Relaxed structures from a DFT study of Zn at the Σ3 (111)[1-10] symmetric tilt grain boundary (coherent twin) in fcc Cu

They can include metastable forms and reference structures, such as a clean host or a free molecule. Learned potentials proposed many of the starting structures, and made any amorphous part.

A bicrystal and its third vector (Cu143Zn), relaxed in r2SCAN:
144
Lattice="7.5851 -4.3793 0 7.5851 4.3793 0 0 0 24.7717" pbc="T T T"
Cu 5.052 -2.187 0
Cu 7.58 -2.187 0
Cu 10.109 -2.187 0
Cu 1.259 0.003 0
Cu 3.788 0.003 0
Cu 6.316 0.003 0
Cu 8.844 0.003 0
Cu 11.373 0.003 0
Cu 13.901 0.003 0
Cu 5.052 2.193 0
Cu 7.58 2.193 0
Cu 10.109 2.192 0
Cu 6.311 -2.914 2.066
Cu 8.84 -2.914 2.066
Cu 2.519 -0.724 2.066
Cu 5.047 -0.724 2.067
Cu 7.576 -0.724 2.067
Cu 10.104 -0.724 2.067
Cu 12.632 -0.724 2.067
Cu 3.783 1.466 2.066
Cu 6.311 1.465 2.067
Cu 8.84 1.465 2.066
Cu 11.368 1.465 2.067
Cu 7.575 3.655 2.066
Cu 7.571 -3.641 4.127
Cu 3.778 -1.451 4.127
Cu 6.307 -1.452 4.128
Cu 8.835 -1.452 4.127
Cu 11.364 -1.452 4.128
Cu 2.515 0.738 4.127
Cu 5.043 0.738 4.128
Cu 7.571 0.738 4.128
Cu 10.099 0.738 4.128
Cu 12.628 0.738 4.128
Cu 6.307 2.928 4.127
Cu 8.835 2.927 4.127
Cu 5.038 -2.179 6.189
Cu 7.568 -2.18 6.189
Cu 10.097 -2.18 6.189
Cu 1.247 0.01 6.187
Cu 3.775 0.01 6.189
Cu 6.304 0.01 6.19
Cu 8.832 0.009 6.189
Cu 11.361 0.01 6.19
Cu 13.889 0.01 6.189
Cu 5.041 2.2 6.189
Cu 7.568 2.199 6.189
Cu 10.096 2.199 6.189
Cu 6.298 -2.906 8.249
Cu 8.83 -2.908 8.249
Cu 2.508 -0.718 8.25
Cu 3.776 1.473 8.25
Cu 8.83 1.468 8.25
Cu 7.566 3.661 8.249
Cu 5.036 -0.717 8.252
Cu 7.565 -0.72 8.252
Cu 10.094 -0.72 8.252
Cu 12.623 -0.717 8.252
Cu 6.303 1.472 8.252
Cu 11.356 1.471 8.252
Cu 7.554 -3.631 10.305
Cu 3.769 -1.446 10.314
Cu 6.294 -1.444 10.315
Cu 8.826 -1.446 10.314
Cu 11.357 -1.444 10.315
Cu 2.512 0.748 10.306
Cu 5.036 0.745 10.315
Cu 7.562 0.74 10.315
Cu 10.09 0.74 10.315
Cu 12.615 0.745 10.315
Cu 6.297 2.933 10.314
Cu 8.826 2.925 10.306
Cu 5.03 -2.174 12.386
Cu 7.55 -2.162 12.386
Cu 10.092 -2.162 12.386
Zn 1.237 0.016 12.386
Cu 3.778 0.016 12.386
Cu 6.293 0.016 12.386
Cu 8.821 0.018 12.386
Cu 11.35 0.016 12.386
Cu 13.865 0.016 12.386
Cu 5.027 2.205 12.386
Cu 7.55 2.195 12.386
Cu 10.092 2.194 12.386
Cu 7.554 -3.631 14.467
Cu 3.769 -1.446 14.458
Cu 6.294 -1.444 14.458
Cu 8.826 -1.446 14.458
Cu 11.357 -1.444 14.458
Cu 2.512 0.748 14.467
Cu 5.036 0.745 14.458
Cu 7.562 0.74 14.458
Cu 10.09 0.74 14.458
Cu 12.615 0.745 14.458
Cu 6.297 2.933 14.458
Cu 8.826 2.925 14.467
Cu 6.298 -2.906 16.523
Cu 8.83 -2.908 16.523
Cu 2.508 -0.718 16.523
Cu 5.036 -0.717 16.52
Cu 7.565 -0.72 16.52
Cu 10.094 -0.72 16.52
Cu 12.623 -0.717 16.52
Cu 3.776 1.473 16.523
Cu 6.303 1.472 16.52
Cu 8.83 1.468 16.523
Cu 11.356 1.471 16.52
Cu 7.566 3.661 16.523
Cu 5.038 -2.179 18.583
Cu 7.568 -2.18 18.584
Cu 10.097 -2.18 18.584
Cu 1.247 0.01 18.585
Cu 3.775 0.01 18.584
Cu 6.304 0.01 18.583
Cu 8.832 0.009 18.583
Cu 11.361 0.01 18.583
Cu 13.889 0.01 18.584
Cu 5.041 2.2 18.583
Cu 7.568 2.199 18.584
Cu 10.096 2.199 18.584
Cu 7.571 -3.641 20.646
Cu 3.778 -1.451 20.645
Cu 6.307 -1.452 20.645
Cu 8.835 -1.452 20.645
Cu 11.364 -1.452 20.645
Cu 2.515 0.738 20.646
Cu 5.043 0.738 20.645
Cu 7.571 0.738 20.645
Cu 10.099 0.738 20.645
Cu 12.628 0.738 20.645
Cu 6.307 2.928 20.645
Cu 8.835 2.927 20.646
Cu 6.311 -2.914 22.706
Cu 8.84 -2.914 22.706
Cu 2.519 -0.724 22.706
Cu 5.047 -0.724 22.706
Cu 7.576 -0.724 22.706
Cu 10.104 -0.724 22.706
Cu 12.632 -0.724 22.706
Cu 3.783 1.466 22.706
Cu 6.311 1.465 22.706
Cu 8.84 1.465 22.706
Cu 11.368 1.465 22.706
Cu 7.575 3.655 22.706

A bicrystal and its third vector (Cu71Zn), relaxed in r2SCAN:
72
Lattice="5.0567 4.3793 0 -2.5284 4.3793 0 0 0 24.7836" pbc="T T T"
Cu -0.007 2.195 0.001
Cu 2.522 2.195 0.001
Cu -1.271 4.385 0.001
Cu 1.257 4.385 0.001
Cu 3.786 4.385 0.001
Cu 2.521 6.575 0.001
Cu 1.258 1.467 2.067
Cu -0.007 3.656 2.067
Cu 2.521 3.656 2.067
Cu 1.258 5.846 2.067
Cu 3.786 5.846 2.067
Cu 2.522 8.035 2.067
Cu -0.005 0.736 4.127
Cu -1.269 2.925 4.128
Cu 1.259 2.925 4.128
Cu -0.005 5.115 4.128
Cu 2.523 5.115 4.128
Cu 1.259 7.304 4.127
Cu -0.004 2.194 6.19
Cu 2.525 2.194 6.19
Cu -1.268 4.384 6.189
Cu 1.26 4.383 6.191
Cu 3.788 4.383 6.188
Cu 2.524 6.573 6.188
Cu 3.787 5.84 8.247
Cu 1.26 1.462 8.253
Cu -0.004 3.652 8.252
Cu 2.524 3.652 8.254
Cu 1.261 5.843 8.252
Cu 2.524 8.031 8.251
Cu -0.009 0.733 10.308
Cu -1.269 2.915 10.308
Cu 1.262 2.922 10.318
Cu 0.003 5.114 10.31
Cu 2.525 5.11 10.316
Cu 1.261 7.3 10.317
Cu -0.005 2.192 12.393
Cu 2.531 2.2 12.393
Zn -1.269 4.381 12.393
Cu 1.268 4.381 12.393
Cu 3.78 4.383 12.393
Cu 2.518 6.561 12.393
Cu -0.009 0.733 14.478
Cu -1.269 2.914 14.478
Cu 1.262 2.922 14.468
Cu 0.003 5.114 14.476
Cu 2.525 5.11 14.47
Cu 1.261 7.301 14.468
Cu 1.26 1.462 16.533
Cu -0.004 3.652 16.533
Cu 2.524 3.652 16.532
Cu 1.261 5.842 16.534
Cu 3.787 5.84 16.539
Cu 2.524 8.031 16.535
Cu -0.004 2.194 18.596
Cu 2.525 2.194 18.596
Cu -1.268 4.383 18.597
Cu 1.26 4.383 18.595
Cu 3.789 4.382 18.598
Cu 2.524 6.573 18.598
Cu -0.005 0.736 20.659
Cu -1.269 2.925 20.658
Cu 1.259 2.925 20.658
Cu -0.005 5.115 20.658
Cu 2.523 5.115 20.658
Cu 1.259 7.304 20.659
Cu 1.257 1.466 22.719
Cu -0.007 3.656 22.719
Cu 2.521 3.656 22.719
Cu 1.258 5.846 22.718
Cu 3.785 5.846 22.719
Cu 2.521 8.036 22.719

A bicrystal and its third vector (Cu35Zn), relaxed in r2SCAN:
36
Lattice="3.7926 2.1896 0 -3.7926 2.1896 0 -0.0002 0 24.8112" pbc="T T T"
Cu -2.54 2.198 0.001
Cu -0.012 2.198 0.001
Cu 2.517 2.198 0.001
Cu -1.276 1.468 2.066
Cu 1.253 1.468 2.066
Cu -0.012 3.658 2.066
Cu -0.012 0.738 4.126
Cu -1.276 2.928 4.126
Cu 1.252 2.928 4.126
Cu -2.54 2.198 6.184
Cu -0.011 2.198 6.187
Cu 2.517 2.198 6.187
Cu -1.276 1.469 8.247
Cu 1.253 1.467 8.247
Cu -0.009 3.659 8.247
Cu -0.014 0.74 10.309
Cu -1.271 2.93 10.309
Cu 1.254 2.923 10.309
Zn -2.538 2.197 12.406
Cu -0.01 2.197 12.406
Cu 2.518 2.198 12.406
Cu -0.015 0.74 14.503
Cu -1.271 2.93 14.503
Cu 1.253 2.923 14.503
Cu -1.277 1.469 16.565
Cu 1.252 1.467 16.565
Cu -0.01 3.659 16.565
Cu -2.541 2.198 18.628
Cu -0.012 2.198 18.626
Cu 2.516 2.198 18.626
Cu -0.013 0.739 20.687
Cu -1.277 2.928 20.687
Cu 1.252 2.928 20.687
Cu -1.277 1.468 22.747
Cu 1.252 1.468 22.747
Cu -0.012 3.658 22.747
